Relaxed structures from a DFT study of the reaction Si3H8* → SiH3SiH2* + SiH3* on Si-terminated C54-TiSi2(111) precovered with 10.3 Cl per nm²

They can include metastable forms and reference structures, such as a clean host or a free molecule. Learned potentials proposed many of the starting structures, and made any amorphous part.

A slab (Cl14Si48Ti24), relaxed in rev-vdW-DF2 with the first 30 atoms held:
86
Lattice="11.8869 0 0 -3.2621 11.4608 0 0 0 27.5" pbc="T T F"
Si 0.07 2.651 6
Si 6.014 2.651 6
Si 2.945 6.471 6
Si 8.889 6.471 6
Si -0.123 10.292 6
Si 5.82 10.292 6
Si 3.042 1.896 6.934
Si 8.986 1.896 6.934
Si -0.026 5.716 6.934
Si 5.917 5.716 6.934
Si 2.849 9.536 6.934
Si 8.792 9.536 6.934
Ti 5.072 0.384 7.256
Ti 11.016 0.384 7.256
Ti 2.004 4.204 7.256
Ti 7.947 4.204 7.256
Ti -1.065 8.024 7.256
Ti 4.879 8.024 7.256
Ti -0.968 3.448 8.19
Ti 4.975 3.448 8.19
Ti 1.907 7.269 8.19
Ti 7.85 7.269 8.19
Ti -1.162 11.089 8.19
Ti 4.782 11.089 8.19
Si 1.062 1.936 8.512
Si 7.005 1.936 8.512
Si 3.937 5.757 8.512
Si 9.88 5.757 8.512
Si 0.868 9.577 8.512
Si 6.812 9.577 8.512
Si 9.896 1.2 9.434
Si 0.938 5.031 9.413
Si 6.918 5.055 9.439
Si 3.809 8.844 9.428
Si 3.96 1.24 9.472
Si -2.14 8.82 9.458
Si 2.93 3.534 9.719
Si 8.844 3.51 9.655
Si -0.16 7.247 9.675
Si 5.805 7.25 9.713
Si 2.681 11.117 9.695
Si 8.636 11.105 9.724
Si 5.972 2.743 10.531
Si 0.073 2.687 10.553
Si -0.279 10.32 10.576
Si 5.695 10.32 10.564
Si 2.902 6.506 10.72
Si 8.812 6.469 10.863
Ti -1.004 4.936 11.001
Ti 7.673 8.797 11.028
Ti 1.769 8.856 10.955
Ti 4.968 5.026 11.106
Ti 7.926 1.123 11.152
Ti 2.046 1.186 11.294
Si 9.903 2.641 11.831
Ti -1.157 7.99 11.888
Ti 4.728 7.985 11.873
Ti 4.942 0.31 12.027
Ti 10.875 0.282 12.039
Ti 1.844 4.147 11.995
Ti 7.866 4.11 11.953
Si 0.914 6.654 12.002
Si 3.707 10.233 12.012
Si 4.066 2.804 12.051
Si -2.286 10.18 12.164
Si 6.877 6.562 12.365
Si 6.242 2.38 13.007
Si 0.459 9.443 13.168
Si 6.162 9.568 13.168
Si 0.363 2.123 13.27
Cl -0.288 4.38 13.349
Cl 3.014 0.342 13.513
Si 4.377 5.387 13.54
Cl 8.947 0.4 13.578
Cl 3.693 7.391 14.115
Cl -1.895 7.31 14.208
Cl -3.037 10.704 14.203
Cl 8.648 4.269 14.404
Cl 2.591 4.437 14.407
Si 8.053 6.35 14.506
Cl 5.955 0.818 14.563
Cl 0.953 9.226 15.192
Cl 6.284 9.182 15.234
Cl 5.523 4.97 15.28
Cl 0.535 2.146 15.375
Cl 8.001 6.639 16.562
